Relaxed structures from a DFT study of interstitial H near the interface of amorphous Al2O3 on amorphous InGa3Zn2O8

They can include metastable forms and reference structures, such as a clean host or a free molecule. Learned potentials proposed many of the starting structures, and made any amorphous part.

A periodic cell (Al52Ga30HIn10O158Zn20, charge -1), relaxed in HSE06:
271
Lattice="11 0 0 0 11 0 0 0 25.3497" pbc="T T T"
O 7.801 9.33 0.248
Ga 8.296 3.907 0.261
O 0.259 9.876 0.295
In 2.502 3.853 0.368
Zn 7.213 0.226 0.55
Zn 3.591 0.675 0.659
O 5.568 7.146 0.712
Ga 5.504 5.194 0.938
Ga 3.397 7.282 0.983
Ga 9.539 9.088 0.951
O 3.646 5.419 1.127
O 5.802 3.157 1.192
O 8.878 5.471 1.195
In 10.916 6.157 1.209
O 1.477 7.679 1.176
O 8.942 2.848 1.643
O 2.962 2.283 1.678
Zn 10.889 2.852 1.689
O 0.329 0.967 1.758
O 3.268 10.127 1.76
Zn 1.434 9.652 1.886
O 6.234 0.335 2.222
O 8.973 10.474 2.197
O 9.858 7.771 2.339
O 0.669 4.479 2.367
Ga 6.051 2.091 2.62
O 3.893 7.798 2.747
O 5.952 5.487 2.782
Zn 8.283 6.422 2.798
Ga 10.279 0.347 3.141
O 7.206 7.988 3.104
Zn 8.632 3.708 3.284
Ga 5.576 7.265 3.294
Ga 2.815 2.01 3.456
Ga 3.843 9.891 3.466
In 7.281 9.994 3.467
O 0.382 9.811 3.602
O 4.646 2.537 3.862
Zn 4.745 4.563 3.91
O 0.943 6.726 3.939
O 7.264 2.438 3.969
Ga 10.698 8.067 3.965
Ga 1.235 4.82 4.082
O 2.867 0.362 4.168
O 10.01 1.776 4.32
O 8.666 5.247 4.343
Zn 2.796 7.134 4.313
O 5.409 9.753 4.399
O 1.748 2.953 4.574
O 3.084 5.199 4.683
O 2.949 8.918 5.026
O 8.576 10.65 4.99
O 5.107 7.208 5.136
Zn 1.586 10.33 5.12
Ga 8.304 1.501 5.225
Ga 5.482 2.453 5.56
O 5.894 4.26 5.634
O 10.017 8.014 5.643
O 0.51 4.683 5.833
Zn 10.705 2.885 5.862
Ga 4.606 8.842 5.962
O 6.639 1.166 6.146
In 7.796 4.966 6.24
Zn 4.799 5.859 6.416
O 8.756 2.843 6.514
In 2.438 3.862 6.509
Zn 10.738 6.329 6.586
O 4.046 2.443 6.74
In 9.106 9.561 6.722
O 0.574 10.292 6.71
O 4.537 10.428 6.994
O 7.088 9.17 7.257
Ga 6.302 10.813 7.386
O 0.966 2.469 7.458
O 9.184 5.72 7.49
O 1.32 7.059 7.482
O 3.621 5.086 7.742
O 6.3 6.016 7.66
Zn 1.499 0.596 7.773
O 4.216 8.037 7.785
Ga 0.853 8.749 7.788
O 8.864 0.251 8.115
Ga 4.441 1.919 8.448
In 8.045 2.208 8.498
O 10.114 8.831 8.481
O 6.121 1.16 8.712
Zn 2.861 6.692 8.707
Ga 3.862 9.773 8.666
In 6.171 7.824 8.788
O 3.152 0.728 8.881
Ga 5.44 4.83 8.942
O 2.038 9.519 8.915
O 7.12 3.988 9.046
Ga 0.378 2.744 9.223
Zn 8.783 5.121 9.257
O 9.658 3.22 9.551
O 5.471 9.697 9.642
O 0.263 0.88 9.715
O 4.485 3.298 9.653
Ga 9.598 10.958 9.821
O 1.602 3.961 9.865
Ga 9.496 7.917 9.937
O 4.864 6.292 9.975
O 7.775 7.331 9.986
Zn 1.937 0.048 10.366
O 10.047 6.24 10.398
Zn 6.299 0.246 10.569
O 8.223 1.03 10.586
O 2.085 6.912 10.636
Ga 3.083 3.353 10.838
O 9.8 9.486 11.002
In 0.716 5.401 11.219
O 2.987 9.794 11.341
O 2.457 1.746 11.509
In 9.183 2.611 11.702
Zn 7.862 6.325 11.757
Ga 4.464 6.36 11.777
Ga 2.201 8.274 11.9
O 5.337 1.027 12.072
O 0.002 3.558 12.093
O 8.199 4.458 12.137
O 3.584 4.662 12.051
O 6.096 6.922 12.422
Zn 3.702 0.145 12.529
O 10.323 1.065 12.822
Ga 1.101 1.534 12.807
Ga 9.875 9.122 12.864
O 3.511 7.467 12.972
O 8.518 7.864 12.97
O 0.642 8.338 13.005
O 0.657 5.671 13.31
Ga 6.213 1.868 13.413
O 2.014 0.06 13.523
O 8.054 2.107 13.611
Ga 6.763 8.256 13.553
O 6.017 3.676 13.688
Zn 4.134 4.141 13.791
Al 7.853 4.101 13.832
O 6.588 10.049 13.79
Al 0.189 4.076 13.875
O 1.418 2.797 14.035
Al 0.725 7.083 14.3
O 9.742 10.044 14.45
Ga 9.474 0.96 14.586
O 9.552 4.01 14.587
O 7.534 5.629 14.781
Al 3.772 7.508 14.809
O 4.234 5.722 15.024
O 5.549 1.376 15.119
O 5.789 7.627 15.093
O 3.428 9.296 15.11
Al 2.085 10.493 15.163
O 2.129 6.829 15.274
Al 6.508 10.857 15.327
O 10.364 7.312 15.362
O 3.343 3.46 15.53
Al 5.914 5.809 15.618
Al 8.789 6.53 15.747
Al 1.544 2.541 15.821
O 0.861 4.321 15.813
O 8.099 0.399 15.913
O 10.599 1.924 15.873
Al 2.561 5.16 15.883
O 2.368 0.986 16.048
Al 10.002 9.035 15.969
O 0.749 9.68 16.026
O 8.301 8.258 16.067
Al 4.854 2.724 16.168
Al 9.892 3.579 16.374
O 5.893 4.149 16.468
O 5.78 9.813 16.513
Al 6.641 8.236 16.733
Al 4.128 9.337 16.762
O 9.085 5.194 16.908
O 8.191 2.887 16.962
O 6.789 6.396 17.144
O 4.134 7.636 17.076
Al 7.411 4.437 17.35
Al 8.065 1.226 17.486
O 2.655 5.312 17.626
O 2.986 10.231 17.626
O 4.441 1.977 17.66
O 1.665 2.609 17.767
Al 1.25 9.665 17.757
Al 2.812 1.063 17.916
O 10.281 9.175 18.035
O 10.452 3.513 18.189
Al 2.973 6.962 18.231
O 1.522 7.995 18.219
O 6.647 0.603 18.331
O 9.476 0.848 18.477
Al 0.048 1.836 18.533
Al 1.331 4.356 18.451
O 6.938 8.557 18.45
O 1.011 0.242 18.572
O 0.264 5.782 18.636
Al 9.583 5.109 18.898
Al 7.36 6.859 18.91
Al 10.848 7.51 18.858
O 9.112 6.915 18.955
O 7.639 4.834 19.051
Al 5.279 1.575 19.209
Al 9.557 10.276 19.334
Al 6.47 10.061 19.399
O 3.55 0.952 19.635
O 4.812 9.353 19.653
O 3.562 6.74 19.856
O 6.18 2.907 20.065
O 6.124 6.491 20.104
O 0.601 1.926 20.232
O 1.973 4.244 20.15
O 8.065 10.057 20.212
Al 1.069 0.194 20.488
Al 6.296 4.716 20.517
O 5.829 0.483 20.645
O 9.886 4.832 20.628
O 0.14 7.759 20.579
Al 4.98 7.814 20.648
O 2.207 9.8 20.58
Al 3.899 10.509 20.663
O 10.509 10.401 20.77
Al 3.031 5.446 21.04
Al 1.364 3.045 21.326
O 4.619 4.579 21.26
Al 10.977 6.125 21.347
Al 6.647 1.898 21.493
Al 1.784 8.23 21.497
O 6.295 8.65 21.626
O 1.694 6.402 21.773
O 3.642 8.186 21.894
Al 7.693 9.581 21.882
O 8.353 2.324 22.01
O 7.379 4.859 22.012
O 2.763 2.336 22.213
Al 9.13 4.186 22.159
O 1.073 0.38 22.291
O 0.154 3.668 22.413
O 3.998 10.888 22.482
Al 4.071 3.52 22.648
Al 10.692 10.193 22.588
H 2.781 4.637 22.651
O 9.895 6.104 22.728
O 9.171 9.062 22.715
O 5.64 2.504 22.822
O 7.198 0.06 22.892
Al 2.561 0.782 23.036
O 0.873 8.842 23.039
Al 6.676 5.718 23.396
O 5.108 6.385 23.376
Al 8.508 1.325 23.476
Al 4.269 7.882 23.479
Al 5.462 10.746 23.478
Al 9.303 7.486 23.554
O 10.015 0.458 23.896
O 9.271 3.874 24.036
O 7.646 7.083 24.032
Al 0.034 3.909 24.105
O 5.427 9.108 24.16
O 4.083 3.374 24.459
O 2.932 7.973 24.632
O 2.148 0.525 24.7
Al 5.744 2.584 24.708
O 6.641 4.574 24.819
Al 1.097 8.373 24.773
O 5.243 0.784 24.911
O 7.562 1.913 24.856
O 0.934 5.114 25.004
O 10.302 7.704 25.003
Al 6.618 8.134 25.05
O 0.545 2.564 25.121
Al 0.432 0.724 25.235

A periodic cell (Al52Ga30HIn10O158Zn20, charge -1), relaxed in HSE06:
271
Lattice="11 0 0 0 11 0 0 0 25.3497" pbc="T T T"
Ga 8.385 3.905 0.186
O 7.842 9.356 0.178
O 0.271 9.922 0.248
In 2.659 3.956 0.419
Zn 7.399 0.275 0.594
Zn 3.64 0.677 0.643
O 5.444 7.496 0.745
Ga 9.566 9.09 0.871
O 9.229 5.37 1.013
Ga 3.516 7.472 0.993
O 3.756 5.56 1.119
H 7.155 5.752 1.096
O 5.859 3.277 1.205
Ga 5.618 5.434 1.229
In 0.116 6.204 1.215
O 1.551 7.769 1.155
O 9.008 2.802 1.56
Zn 10.956 2.912 1.593
O 0.375 1.002 1.73
O 3.026 2.3 1.656
O 3.286 10.104 1.707
Zn 1.422 9.738 1.868
O 8.956 10.519 2.109
O 6.26 0.386 2.202
O 9.823 7.775 2.244
O 0.868 4.456 2.292
Zn 8.236 6.37 2.544
Ga 6.016 2.145 2.6
O 3.851 7.849 2.885
Ga 10.252 0.395 3.066
O 5.746 5.638 3.101
Zn 8.701 3.609 3.226
O 7.237 7.955 3.181
Ga 2.789 1.989 3.428
Ga 3.799 9.817 3.445
In 7.254 9.984 3.41
Ga 5.555 7.419 3.602
O 0.314 9.825 3.55
O 0.835 6.712 3.843
O 4.607 2.543 3.873
O 7.24 2.478 3.949
Ga 10.594 8.075 3.902
Zn 4.592 4.561 4.036
O 2.826 0.315 4.101
Ga 1.184 4.795 4.066
O 8.655 5.227 4.163
O 9.944 1.805 4.261
Zn 2.664 7.149 4.342
O 5.373 9.621 4.369
O 1.717 2.918 4.562
O 2.95 5.232 4.75
O 8.534 10.652 4.942
O 2.846 8.908 5.117
Zn 1.507 10.341 5.079
Ga 8.232 1.488 5.189
O 5.066 7.229 5.39
Ga 5.417 2.431 5.577
O 9.963 8.03 5.601
O 5.85 4.231 5.722
Zn 10.66 2.834 5.842
O 0.396 4.657 5.781
O 6.567 1.113 6.088
In 7.795 4.926 6.055
Ga 4.468 8.841 6.074
O 8.694 2.828 6.48
In 2.343 3.862 6.514
Zn 10.669 6.336 6.53
Zn 4.758 5.79 6.571
O 3.975 2.44 6.743
In 9.044 9.573 6.686
O 0.481 10.331 6.662
O 4.484 10.432 7.044
O 7.052 9.174 7.295
O 0.921 2.434 7.439
O 9.083 5.712 7.384
Ga 6.261 10.814 7.402
O 1.206 7.093 7.466
O 3.42 5.103 7.749
Ga 0.775 8.792 7.74
Zn 1.504 0.56 7.768
O 6.255 5.964 7.793
O 4.117 8.064 7.936
O 8.824 0.274 8.085
Ga 4.416 1.96 8.45
In 8.041 2.225 8.492
O 10.046 8.889 8.48
O 6.104 1.206 8.684
Zn 2.745 6.692 8.696
In 6.118 7.828 8.829
O 1.946 9.635 8.837
Ga 3.814 9.808 8.763
O 3.145 0.772 8.934
Ga 5.558 4.827 9.136
Ga 0.371 2.723 9.21
Zn 8.791 5.13 9.18
O 7.18 3.961 9.255
O 9.667 3.229 9.519
O 0.222 0.883 9.729
O 4.483 3.33 9.667
O 5.47 9.74 9.663
Ga 9.574 10.933 9.778
O 1.584 3.939 9.871
Ga 9.463 7.929 9.928
O 7.743 7.356 10.017
O 4.881 6.282 10.069
O 10.041 6.24 10.312
Zn 1.882 0.077 10.38
Zn 6.306 0.278 10.562
O 8.218 1.024 10.571
O 2.029 6.921 10.62
Ga 3.066 3.359 10.845
O 9.785 9.483 11
In 0.676 5.394 11.195
O 2.969 9.782 11.271
O 2.449 1.746 11.529
In 9.16 2.611 11.673
Zn 7.837 6.312 11.751
Ga 4.458 6.352 11.847
Ga 2.188 8.27 11.888
O 5.33 1.015 12.08
O 10.965 3.561 12.08
O 3.558 4.656 12.075
O 8.201 4.46 12.157
Zn 3.69 0.125 12.495
O 6.095 6.89 12.487
O 10.309 1.058 12.823
Ga 1.088 1.506 12.816
Ga 9.863 9.112 12.854
O 3.493 7.487 12.989
O 8.52 7.841 12.98
O 0.635 8.334 12.994
O 0.657 5.657 13.294
Ga 6.21 1.836 13.428
O 2.006 0.023 13.506
O 8.051 2.095 13.615
Ga 6.773 8.238 13.582
O 6.012 3.647 13.695
Al 0.161 4.066 13.848
Zn 4.138 4.103 13.788
Al 7.841 4.082 13.838
O 6.588 10.031 13.809
O 1.389 2.792 14.026
Al 0.727 7.071 14.278
O 9.726 10.022 14.447
Ga 9.458 0.941 14.58
O 9.543 4.022 14.598
O 7.518 5.596 14.806
Al 3.77 7.511 14.85
O 4.228 5.707 15.007
O 5.543 1.349 15.134
O 5.803 7.608 15.123
O 3.443 9.308 15.113
Al 2.077 10.466 15.159
O 2.118 6.816 15.268
O 10.361 7.283 15.333
Al 6.503 10.832 15.347
O 3.336 3.431 15.514
Al 5.899 5.79 15.632
Al 8.803 6.489 15.73
Al 1.513 2.521 15.803
O 0.863 4.305 15.833
Al 2.562 5.134 15.838
O 8.095 0.38 15.915
O 10.583 1.917 15.862
Al 9.994 8.996 15.95
O 2.338 0.97 16.027
O 0.728 9.649 16.019
O 8.312 8.211 16.09
Al 4.838 2.695 16.174
Al 9.859 3.562 16.372
O 5.864 4.125 16.486
O 5.795 9.782 16.541
Al 6.657 8.204 16.759
Al 4.134 9.345 16.783
O 8.169 2.875 16.948
O 9.064 5.184 16.928
O 4.085 7.625 16.997
O 6.761 6.359 17.179
Al 7.393 4.426 17.353
Al 8.041 1.213 17.486
O 2.651 5.295 17.58
O 2.937 10.21 17.601
O 4.401 1.938 17.659
O 1.64 2.583 17.745
Al 1.204 9.63 17.753
Al 2.771 1.036 17.896
Al 2.914 6.963 18.127
O 10.277 9.131 18.078
O 10.432 3.489 18.176
O 1.477 7.97 18.232
O 6.635 0.601 18.335
Al 1.289 4.344 18.335
O 9.481 0.849 18.443
Al 0.032 1.821 18.508
O 6.947 8.503 18.484
O 0.986 0.224 18.554
O 0.228 5.746 18.569
Al 9.576 5.068 18.935
Al 7.345 6.807 18.949
Al 10.842 7.443 18.961
O 7.623 4.767 19.074
O 9.094 6.863 19.078
Al 5.247 1.522 19.196
Al 9.581 10.294 19.311
O 4.733 9.332 19.518
Al 6.461 9.966 19.487
O 3.451 0.941 19.645
O 3.538 6.773 19.74
O 2.003 4.252 20.045
O 6.081 2.849 20.14
O 6.019 6.392 20.052
O 0.583 1.915 20.217
O 8.103 10.186 20.194
Al 1.113 0.164 20.446
Al 6.24 4.648 20.505
Al 4.971 7.82 20.524
O 5.73 0.395 20.58
O 2.205 9.739 20.569
Al 3.89 10.474 20.633
O 9.918 4.712 20.656
O 0.274 7.486 20.68
O 10.567 10.327 20.737
Al 3.052 5.491 20.823
Al 1.431 3.033 21.215
O 6.398 8.693 21.276
O 4.473 4.582 21.391
Al 6.71 1.684 21.505
Al 0.16 5.817 21.549
Al 1.828 8.162 21.512
O 3.722 8.186 21.827
Al 7.721 9.633 21.846
O 8.365 2.378 21.905
O 1.914 6.273 21.912
O 7.305 4.924 21.951
Al 8.955 4.219 22.079
O 1.106 0.425 22.234
O 2.785 2.435 22.226
O 0.584 4.019 22.365
O 3.99 10.931 22.455
Al 4.247 3.335 22.633
Al 10.718 10.203 22.559
O 7.142 0.137 22.701
O 9.178 9.052 22.692
O 5.695 2.357 22.801
O 9.871 5.976 22.799
Al 2.572 0.816 23.016
O 0.912 8.861 22.997
Al 6.671 5.708 23.43
Al 4.295 7.941 23.45
Al 8.79 1.712 23.514
O 5.147 6.449 23.451
Al 9.323 7.46 23.54
Al 5.482 10.896 23.454
O 10.094 0.53 23.836
O 9.419 3.551 23.845
Al 0.177 3.966 24.042
O 7.654 7.084 24.046
O 5.524 9.185 23.958
O 4.151 3.467 24.383
O 6.84 4.331 24.536
O 2.963 8.092 24.588
O 2.185 0.539 24.673
Al 5.86 2.677 24.732
Al 1.149 8.438 24.743
O 7.637 1.871 24.84
O 5.258 0.876 24.917
O 10.376 7.731 24.939
O 0.613 2.591 25.049
O 1.08 5.144 24.968
Al 6.603 8.219 24.994
Al 0.48 0.763 25.201
